Relaxed point defects in MnAl2Co5 (P4/mmm)

Each is one defect in a periodic cell, named by the atoms that it adds and removes. Nearby atoms may have rearranged, and its site needn't be the most stable one. Unless it was free, the lattice is the bulk crystal's, which may come from another functional.

One Mn vacancy (Al16Co40Mn7, net moment 78.8 μB), relaxed in r2SCAN:
63
Lattice="0 8.0202 -5.7017 8.0202 0 -5.7017 0 -8.0202 -5.7017" pbc="T T T"
Co 6.052 0.012 -15.665
Co 6.02 -1.997 -14.259
Al 4.011 0.003 -14.248
Co 6.007 2.004 -14.246
Co 6.013 -0.001 -12.867
Mn 4.006 -4.012 -11.391
Al 2.027 -2.031 -11.391
Al 6.018 -2.001 -11.396
Mn 4.018 0.005 -11.389
Al 6.011 2.001 -11.393
Mn 4.014 4.008 -11.391
Al 5.994 5.989 -11.391
Co 1.968 0.012 -9.963
Co 4.019 -6.017 -9.928
Co 1.997 -4.013 -9.915
Co 6.026 -4.019 -9.937
Co 0 -1.979 -9.948
Co 4.016 -2.002 -9.923
Co 6.023 0.001 -9.91
Co 0 1.95 -9.923
Co 4.001 2.003 -9.928
Co 1.994 4.001 -9.937
Co 6.023 4.007 -9.915
Co 4.005 6.018 -9.923
Al 4.025 -4.009 -8.553
Co 2.001 -1.997 -8.557
Al 3.996 4.011 -8.553
Co 1.99 -6.006 -8.527
Al 0 -4.097 -8.488
Co 6.022 -2.006 -8.548
Al 0 -0.009 -8.509
Al 4.009 0.003 -8.546
Co 2.013 2.004 -8.545
Co 6.031 2.014 -8.527
Al 0 4.008 -8.542
Co 4.007 -6.015 -7.159
Co 2.039 -3.986 -7.181
Co 6.019 -4.013 -7.165
Co 0 -2.029 -7.174
Co 4.009 -2.001 -7.163
Co 2.007 -0.001 -7.166
Co 0 2.006 -7.157
Co 4.013 2.005 -7.159
Co 2.001 4.007 -7.165
Co 5.981 4.034 -7.181
Co 4.011 6.019 -7.163
Co 6.038 -0.015 -7.128
Co 0 -7.987 -5.709
Al 1.96 -5.995 -5.748
Mn 0 -4.033 -5.715
Al 2.002 -2.001 -5.694
Mn 0 -0.008 -5.688
Mn 4.003 0.005 -5.687
Al 2.009 2.001 -5.691
Al 6.06 2.025 -5.748
Mn 0 4.016 -5.692
Co 0 -1.986 -4.2
Co 1.998 0.001 -4.208
Co 0 2.007 -4.243
Co 1.998 -2.006 -2.847
Al 0 0.101 -2.792
Co 0 -1.956 -1.432
Co 1.983 -0.015 -1.426

One Co vacancy (Al16Co39Mn8, net moment 77.2 μB), relaxed in r2SCAN:
63
Lattice="0 8.0202 -5.7017 8.0202 0 -5.7017 0 -8.0202 -5.7017" pbc="T T T"
Co 5.982 -0.015 -15.623
Co 6.018 -2.008 -14.248
Co 6.021 -0.003 -12.88
Al 6.077 -6.015 -11.358
Al 6.016 -2.007 -11.404
Mn 4.015 0.003 -11.41
Al 1.943 2.005 -11.358
Al 6.008 2.005 -11.413
Co 4.018 -6.015 -9.945
Co 2.004 -4.008 -9.94
Co 5.982 -3.995 -9.921
Co 0 -1.979 -9.928
Co 4.01 -2.005 -9.939
Co 2.038 -0.015 -9.921
Co 6.016 -0.002 -9.94
Co 4.002 2.005 -9.945
Co 2.038 4.025 -9.921
Co 6.016 4.012 -9.94
Co 4.01 6.015 -9.939
Co 6.041 -6.015 -8.584
Al 0 0.096 -8.611
Co 1.98 2.005 -8.584
Co 6.007 2.005 -8.561
Al 0 3.914 -8.611
Al 3.999 -4.012 -8.546
Co 2.002 -2.008 -8.546
Co 6.018 -2.002 -8.546
Al 4.022 0.002 -8.546
Al 4.022 4.008 -8.546
Co 2.002 6.018 -8.546
Co 3.999 -6.015 -7.169
Co 1.996 -4.025 -7.16
Co 6.021 -4.007 -7.179
Co 0 -1.99 -7.188
Co 4.01 -2.005 -7.17
Co 2 -0.003 -7.179
Co 6.024 0.015 -7.16
Co 0 2.005 -7.152
Co 4.021 2.005 -7.169
Co 2 4.013 -7.179
Co 6.024 3.996 -7.16
Co 4.01 6.015 -7.17
Mn 0 -7.981 -5.684
Mn 0 -4.049 -5.684
Mn 4.015 -4.014 -5.709
Al 2.004 -2.007 -5.703
Al 6.016 -2.003 -5.703
Mn 0 -0.01 -5.707
Mn 4.006 0.003 -5.709
Al 2.012 2.005 -5.711
Mn 0 4.02 -5.707
Mn 4.006 4.007 -5.709
Al 2.004 6.017 -5.703
Co 0 2.005 -4.251
Co 0 -2.031 -4.226
Co 2.004 -0.002 -4.238
Al 0 -0.005 -2.864
Co 2.013 2.005 -2.859
Al 0 4.015 -2.864
Al 3.999 0.002 -2.844
Co 0 -2.02 -1.487
Co 1.996 0.015 -1.459
Co 0 2.005 -1.521

One Al vacancy (Al15Co40Mn8, net moment 82.7 μB), relaxed in r2SCAN:
63
Lattice="0 8.0202 -5.7017 8.0202 0 -5.7017 0 -8.0202 -5.7017" pbc="T T T"
Co 6.048 -0.004 -15.597
Co 6.055 0.003 -12.899
Al 6.072 -6.007 -11.371
Al 6.014 -2.002 -11.401
Mn 4.008 0.005 -11.407
Al 6.009 2.008 -11.41
Co 4.025 -6.014 -9.947
Co 2.001 -4.002 -9.943
Co 5.983 -3.992 -9.924
Co 4.006 -2.001 -9.938
Co 0 -1.949 -9.92
Co 1.972 -0.004 -9.895
Co 6.011 0.003 -9.936
Co 3.995 2.006 -9.947
Co 2.037 4.028 -9.924
Co 6.019 4.019 -9.943
Co 4.013 6.019 -9.938
Co 6.024 -5.992 -8.586
Co 2.019 -2.015 -8.554
Co 0 0.055 -8.582
Co 1.996 2.029 -8.586
Co 6.007 2.01 -8.563
Co 6.001 6.005 -8.554
Al 4.008 -8.016 -8.549
Al 3.997 -4.01 -8.548
Co 6.017 -1.996 -8.548
Al 4.012 0.004 -8.549
Al 4.023 4.01 -8.548
Co 4.007 -6.017 -7.172
Co 1.991 -4.007 -7.165
Co 6.024 -4.011 -7.185
Co 4.007 -2 -7.174
Co 0 -1.941 -7.213
Co 1.965 0.003 -7.197
Co 6.02 0.02 -7.166
Co 0 1.953 -7.204
Co 4.013 2.004 -7.172
Co 1.996 4.009 -7.185
Co 6.029 4.013 -7.165
Co 4.013 6.02 -7.174
Mn 0 -7.966 -5.7
Al 1.947 -6.007 -5.67
Mn 0 -4.049 -5.683
Mn 4.015 -4.01 -5.712
Al 2.006 -2.002 -5.699
Al 6.016 -2 -5.711
Mn 0 0 -5.685
Mn 4.012 0.005 -5.706
Al 2.011 2.008 -5.708
Mn 0 4.015 -5.714
Mn 4.005 4.01 -5.712
Al 2.004 6.02 -5.711
Co 0 -2.028 -4.231
Co 2.009 0.003 -4.235
Co 0 2.013 -4.246
Al 0 -4.094 -2.91
Al 0 -0.003 -2.862
Co 2.013 2.01 -2.861
Al 0 4.027 -2.866
Co 2.002 -1.996 -2.846
Co 0 -2.017 -1.487
Co 2 0.02 -1.464
Co 0 2.015 -1.528
